Relaxed surfaces of HgF2 (Fm-3m)

Miller indices refer to the conventional cell with roughly a = 5.5 Å. A slab's termination, or an adsorbate's site, needn't be the most stable one. Unless it was free, the lattice is the bulk crystal's, which may come from another functional.

A (111) slab (12 F and 6 Hg atoms), relaxed in r2SCAN:
18
Lattice="3.9225 0 0 0 6.794 0 0 0 22.1469" pbc="T T F"
F 2.306 0.896 6.946
F 3.56 4.293 6.946
Hg 1.964 3.244 7.794
Hg 3.902 6.641 7.794
F 0.295 2.202 8.603
F 1.648 5.599 8.603
F 2.025 3.387 10.295
F 3.841 6.784 10.295
Hg 0.06 2.258 11.078
Hg 1.883 5.655 11.078
F 2.026 1.13 11.861
F 3.84 4.527 11.861
F 0.296 2.313 13.553
F 1.647 5.71 13.553
Hg 1.964 1.273 14.364
Hg 3.902 4.67 14.364
F 3.56 0.222 15.211
F 2.306 3.62 15.211

A (111) slab with CO added as an adsorbate (1 C, 24 F, 12 Hg and 1 O atoms), relaxed in r2SCAN with the first 20 atoms held:
38
Lattice="3.9225 6.794 0 -3.9225 6.794 0 0 0 22.1469" pbc="T T F"
F -0.362 4.293 5.696
F -1.616 7.69 5.696
F 2.306 7.69 5.696
F -0.362 11.087 5.696
Hg -0.02 6.641 6.544
Hg -1.959 10.038 6.544
Hg 1.964 10.038 6.544
Hg -0.02 13.435 6.544
F 0.295 2.202 7.353
F -2.274 5.599 7.353
F 1.648 5.599 7.353
F 0.295 8.996 7.353
F -1.897 3.387 9.045
F -0.082 6.784 9.045
F 3.841 6.784 9.045
F -1.897 10.181 9.045
Hg 0.06 2.258 9.828
Hg -2.039 5.655 9.828
Hg 1.883 5.655 9.828
Hg 0.06 9.052 9.828
F -0.07 4.531 10.614
F 1.991 7.961 10.61
F 0.018 11.267 10.611
F -1.961 7.913 10.709
F 1.947 5.652 12.124
F 0.089 2.339 12.275
F -2.109 5.684 12.308
F 0.044 8.937 12.286
Hg -1.936 7.944 13.031
Hg -0.005 4.515 13.058
Hg 1.953 7.9 13.06
Hg -0.013 11.334 13.062
F -1.945 3.377 13.821
F 0.065 6.578 13.9
F -1.812 10.354 13.903
F 3.667 6.814 13.953
C -2.104 7.788 15.261
O -2.203 7.654 16.369

A (111) slab (24 F and 12 Hg atoms), relaxed in r2SCAN with the first 20 atoms held:
36
Lattice="3.9225 6.794 0 -3.9225 6.794 0 0 0 22.1469" pbc="T T F"
F -0.362 4.293 5.696
F -1.616 7.69 5.696
F 2.306 7.69 5.696
F -0.362 11.087 5.696
Hg -0.02 6.641 6.544
Hg -1.959 10.038 6.544
Hg 1.964 10.038 6.544
Hg -0.02 13.435 6.544
F 0.295 2.202 7.353
F -2.274 5.599 7.353
F 1.648 5.599 7.353
F 0.295 8.996 7.353
F -1.897 3.387 9.045
F -0.082 6.784 9.045
F 3.841 6.784 9.045
F -1.897 10.181 9.045
Hg 0.06 2.258 9.828
Hg -2.039 5.655 9.828
Hg 1.883 5.655 9.828
Hg 0.06 9.052 9.828
F -0.084 4.529 10.613
F -1.897 7.924 10.612
F 2.027 7.925 10.612
F -0.083 11.32 10.612
F 0.297 2.319 12.302
F -2.278 5.715 12.303
F 1.649 5.711 12.303
F 0.294 9.106 12.304
Hg -0.024 4.674 13.109
Hg -1.956 8.071 13.111
Hg 1.967 8.071 13.11
Hg -0.024 11.468 13.111
F -1.622 3.624 13.955
F -0.361 7.016 13.956
F 3.562 7.023 13.957
F -1.618 10.415 13.956
